Relaxed surfaces of Te2CaSn (Cmcm)

Miller indices refer to the conventional cell with roughly a = 4.4 Å, b = 25.4 Å, c = 4.4 Å. A slab's termination, or an adsorbate's site, needn't be the most stable one. Unless it was free, the lattice is the bulk crystal's, which may come from another functional.

A (010) slab (2 Ca, 2 Sn and 4 Te atoms), relaxed in r2SCAN+rVV10:
8
Lattice="4.5213 0 0 0 4.4461 0 0 0 24.3735" pbc="T T F"
Te 3.391 0 7.442
Sn 1.13 2.223 7.596
Ca 3.391 0 10.514
Te 1.13 2.223 10.609
Te 3.391 0 13.765
Ca 1.13 2.223 13.86
Sn 3.391 0 16.778
Te 1.13 2.223 16.932
